Relaxed structures from a DFT study of the ligand transfer F* + AlCl(CH3)2 → Cl* + AlF(CH3)2, which hands Cl to a top Si atom (originally bonded to 3 O and 1 F) on α-cristobalite SiO2(101) with 4.9 F per nm²

They can include metastable forms and reference structures, such as a clean host or a free molecule. Learned potentials proposed many of the starting structures, and made any amorphous part.

A slab (AlC2ClF8H14O56Si32), relaxed in r2SCAN+rVV10 with the first 40 atoms held:
114
Lattice="12.8567 0 0 -2.0524 12.6918 0 0 0 27.5" pbc="T T F"
H 7.08 2.814 6
H 3.353 5.987 6
H -0.375 9.16 6
H 8.755 12.333 6
H 1.73 0.184 6.474
H 10.859 3.357 6.474
H 7.132 6.53 6.474
H 3.405 9.703 6.474
O 5.86 1.102 7.332
O 2.133 4.275 7.332
O 11.262 7.448 7.332
O 7.535 10.621 7.332
Si 6.589 2.542 7.355
Si 2.862 5.715 7.355
Si -0.866 8.888 7.355
Si 8.264 12.061 7.355
Si 2.254 0.295 7.843
O 9.267 0.518 7.773
Si 11.383 3.467 7.843
O 5.539 3.691 7.773
Si 7.656 6.64 7.843
O 1.812 6.864 7.773
Si 3.929 9.813 7.843
O 10.941 10.037 7.773
O 0 2.816 7.898
O 9.129 5.989 7.898
O 5.402 9.162 7.898
O 1.675 12.335 7.898
Si 5.232 0.017 8.345
O 2.383 1.84 8.29
Si 1.505 3.19 8.345
O 11.512 5.013 8.29
Si 10.634 6.363 8.345
O 7.785 8.186 8.29
Si 6.907 9.536 8.345
O 4.058 11.358 8.29
O 7.806 2.577 8.414
O 4.078 5.75 8.414
O 0.351 8.923 8.414
O 9.481 12.096 8.414
Si 9.104 1.718 8.846
Si 5.377 4.894 8.842
Si 1.649 8.064 8.848
Si 10.779 11.237 8.845
O 10.408 2.674 8.866
O 6.682 5.847 8.866
O 2.952 9.02 8.864
O -0.775 12.194 8.865
O 5.254 0.651 9.835
O 1.526 3.825 9.83
O 10.671 6.994 9.832
O 6.934 10.156 9.837
O 8.907 1.121 10.331
O 5.176 4.299 10.326
O 1.452 7.471 10.334
O 10.581 10.64 10.33
Si 4.717 0.326 11.321
O 0.239 2.088 11.295
Si 0.971 3.527 11.314
O 9.412 5.262 11.317
Si 10.134 6.708 11.326
O 5.673 8.414 11.324
Si 6.395 9.858 11.33
O 1.944 11.575 11.283
O 9.079 7.852 11.745
Si 9.519 1.26 11.822
O 3.639 1.442 11.78
O 7.289 3.785 11.846
Si 5.813 4.431 11.806
O -0.064 4.673 11.761
Si 2.07 7.601 11.826
Si -1.66 10.784 11.818
O 5.343 11.007 11.753
O 10.989 0.597 11.89
O 3.543 6.949 11.868
O -0.189 10.124 11.879
O 9.672 2.81 12.247
O -1.514 12.338 12.237
Si 12.497 0.977 12.298
Si 8.788 4.152 12.301
O 5.928 5.97 12.268
Si 5.043 7.313 12.323
O 2.208 9.151 12.26
Si 1.321 10.487 12.297
O 5.929 0.375 12.381
O 2.209 3.543 12.352
O 11.351 6.754 12.381
O 7.615 9.912 12.383
Si 3.518 2.721 12.746
O 8.535 0.48 12.827
O 4.859 3.581 12.788
Si -0.215 5.892 12.815
O 1.09 6.823 12.833
Si 8.917 9.063 12.802
O 10.218 10.008 12.832
Si 5.185 12.223 12.803
F 1.357 11.1 13.746
F 12.552 1.561 13.757
F 8.795 4.719 13.765
F 5.074 7.909 13.774
F 3.304 2.163 14.244
F -0.451 5.316 14.25
F 8.713 8.484 14.242
F 4.976 11.657 14.247
Cl 3.159 5.105 15.197
H 6.01 3.081 15.529
Al 3.513 3.17 16.084
H 1.07 2.523 16.429
C 5.385 2.729 16.355
H 5.537 1.651 16.453
C 1.996 2.381 16.992
H 2.13 1.306 17.146
H 5.783 3.187 17.265
H 1.837 2.826 17.977

A slab (AlC2ClF8H14O56Si32), relaxed in r2SCAN+rVV10 with the first 40 atoms held:
114
Lattice="12.8567 0 0 -2.0524 12.6918 0 0 0 27.5" pbc="T T F"
H 7.08 2.814 6
H 3.353 5.987 6
H -0.375 9.16 6
H 8.755 12.333 6
H 1.73 0.184 6.474
H 10.859 3.357 6.474
H 7.132 6.53 6.474
H 3.405 9.703 6.474
O 5.86 1.102 7.332
O 2.133 4.275 7.332
O 11.262 7.448 7.332
O 7.535 10.621 7.332
Si 6.589 2.542 7.355
Si 2.862 5.715 7.355
Si -0.866 8.888 7.355
Si 8.264 12.061 7.355
Si 2.254 0.295 7.843
O 9.267 0.518 7.773
Si 11.383 3.467 7.843
O 5.539 3.691 7.773
Si 7.656 6.64 7.843
O 1.812 6.864 7.773
Si 3.929 9.813 7.843
O 10.941 10.037 7.773
O 0 2.816 7.898
O 9.129 5.989 7.898
O 5.402 9.162 7.898
O 1.675 12.335 7.898
Si 5.232 0.017 8.345
O 2.383 1.84 8.29
Si 1.505 3.19 8.345
O 11.512 5.013 8.29
Si 10.634 6.363 8.345
O 7.785 8.186 8.29
Si 6.907 9.536 8.345
O 4.058 11.358 8.29
O 7.806 2.577 8.414
O 4.078 5.75 8.414
O 0.351 8.923 8.414
O 9.481 12.096 8.414
Si 9.104 1.718 8.846
Si 5.377 4.894 8.841
Si 1.649 8.064 8.848
Si 10.779 11.237 8.845
O 10.408 2.674 8.866
O 6.682 5.847 8.866
O 2.952 9.02 8.864
O -0.775 12.193 8.866
O 5.252 0.651 9.836
O 1.526 3.825 9.83
O 10.672 6.994 9.832
O 6.935 10.156 9.837
O 8.907 1.12 10.331
O 5.179 4.3 10.326
O 1.453 7.47 10.334
O 10.58 10.64 10.329
Si 4.722 0.325 11.325
O 0.246 2.085 11.298
Si 0.977 3.525 11.315
O 9.424 5.257 11.317
Si 10.14 6.705 11.327
O 5.68 8.41 11.322
Si 6.399 9.855 11.33
O 1.95 11.573 11.289
O 9.082 7.845 11.749
Si 9.523 1.256 11.82
O 3.644 1.436 11.794
O 7.296 3.786 11.84
Si 5.82 4.431 11.804
O -0.059 4.668 11.767
Si 2.074 7.599 11.825
Si -1.656 10.779 11.817
O 5.346 11.001 11.757
O 10.994 0.593 11.881
O 3.548 6.947 11.865
O -0.185 10.12 11.872
O 9.676 2.805 12.249
O -1.51 12.333 12.238
Si 12.501 0.972 12.297
O 2.218 3.542 12.348
Si 8.795 4.149 12.3
O 5.933 5.968 12.27
Si 5.047 7.311 12.322
O 2.212 9.149 12.26
Si 1.324 10.483 12.298
O 5.94 0.376 12.379
O 11.358 6.752 12.38
O 7.621 9.909 12.381
O 8.544 0.473 12.827
Si 3.526 2.722 12.75
O 4.87 3.577 12.784
Si -0.209 5.889 12.818
O 1.096 6.82 12.832
Si 8.922 9.059 12.803
O 10.225 10.001 12.831
Si 5.191 12.22 12.804
F 1.351 11.092 13.748
F 12.549 1.553 13.758
F 8.8 4.715 13.765
F 5.078 7.91 13.772
F 8.715 8.485 14.244
F 4.978 11.659 14.25
F 3.317 2.188 14.257
F -0.446 5.317 14.254
Cl 3.156 5.173 15.12
H 6.031 3.158 15.467
Al 3.546 3.275 16.07
C 5.43 2.891 16.34
H 1.113 2.615 16.468
H 5.612 1.835 16.561
C 2.049 2.495 17.019
H 2.197 1.427 17.199
H 5.832 3.464 17.18
H 1.902 2.965 17.996

A slab (AlC2ClF8H14O56Si32), relaxed in r2SCAN+rVV10 with the first 40 atoms held:
114
Lattice="12.8567 0 0 -2.0524 12.6918 0 0 0 27.5" pbc="T T F"
H 7.08 2.814 6
H 3.353 5.987 6
H -0.375 9.16 6
H 8.755 12.333 6
H 1.73 0.184 6.474
H 10.859 3.357 6.474
H 7.132 6.53 6.474
H 3.405 9.703 6.474
O 5.86 1.102 7.332
O 2.133 4.275 7.332
O 11.262 7.448 7.332
O 7.535 10.621 7.332
Si 6.589 2.542 7.355
Si 2.862 5.715 7.355
Si -0.866 8.888 7.355
Si 8.264 12.061 7.355
Si 2.254 0.295 7.843
O 9.267 0.518 7.773
Si 11.383 3.467 7.843
O 5.539 3.691 7.773
Si 7.656 6.64 7.843
O 1.812 6.864 7.773
Si 3.929 9.813 7.843
O 10.941 10.037 7.773
O 0 2.816 7.898
O 9.129 5.989 7.898
O 5.402 9.162 7.898
O 1.675 12.335 7.898
Si 5.232 0.017 8.345
O 2.383 1.84 8.29
Si 1.505 3.19 8.345
O 11.512 5.013 8.29
Si 10.634 6.363 8.345
O 7.785 8.186 8.29
Si 6.907 9.536 8.345
O 4.058 11.358 8.29
O 7.806 2.577 8.414
O 4.078 5.75 8.414
O 0.351 8.923 8.414
O 9.481 12.096 8.414
Si 9.103 1.718 8.849
Si 5.379 4.894 8.84
Si 1.649 8.065 8.845
Si 10.778 11.237 8.845
O 10.408 2.672 8.864
O 6.681 5.849 8.865
O 2.953 9.02 8.865
O -0.775 12.193 8.865
O 5.259 0.645 9.834
O 1.539 3.805 9.844
O 10.659 6.984 9.837
O 6.938 10.167 9.832
O 8.901 1.129 10.336
O 5.18 4.303 10.324
O 1.445 7.471 10.33
O 10.575 10.639 10.328
Si 4.698 0.348 11.314
O 0.186 2.101 11.289
Si 0.943 3.526 11.316
O 9.358 5.271 11.322
Si 10.096 6.708 11.324
O 5.61 8.469 11.299
Si 6.367 9.898 11.317
O 1.873 11.621 11.287
O 3.657 1.519 11.726
O -0.077 4.701 11.725
O 9.054 7.87 11.728
O 5.329 11.06 11.72
Si 9.486 1.274 11.84
Si 5.787 4.48 11.812
Si 2.047 7.624 11.824
Si -1.687 10.792 11.823
O 10.955 0.606 11.922
O 7.241 3.8 11.903
O 3.516 6.962 11.898
O -0.219 10.128 11.909
O 5.933 6.031 12.222
O 2.187 9.179 12.239
O -1.54 12.35 12.229
Si 12.467 0.987 12.304
O 9.636 2.827 12.257
Si 8.751 4.166 12.331
Si 5.025 7.356 12.303
Si 1.292 10.512 12.302
O 5.884 0.368 12.395
O 2.132 3.518 12.418
O 11.309 6.75 12.388
O 7.574 9.915 12.387
Si 3.499 2.75 12.74
O 8.5 0.496 12.839
O 4.744 3.742 12.794
Si -0.242 5.904 12.794
O 1.059 6.848 12.829
Si 8.883 9.072 12.794
O 10.178 10.025 12.83
Si 5.152 12.24 12.817
F 12.554 1.571 13.762
F 8.804 4.758 13.782
F 5.067 7.925 13.766
F 1.349 11.107 13.757
F 3.383 2.15 14.228
F -0.438 5.303 14.227
F 8.684 8.479 14.23
F 4.956 11.595 14.227
Cl 6.502 2.176 15.131
H 4.372 4.891 15.543
Al 4.551 2.381 16.021
C 4.017 4.222 16.333
H 2.039 12.584 16.303
H 2.931 4.331 16.403
C 3.864 0.79 16.884
H 2.78 0.833 17.02
H 4.431 4.605 17.27
H 4.306 0.643 17.874
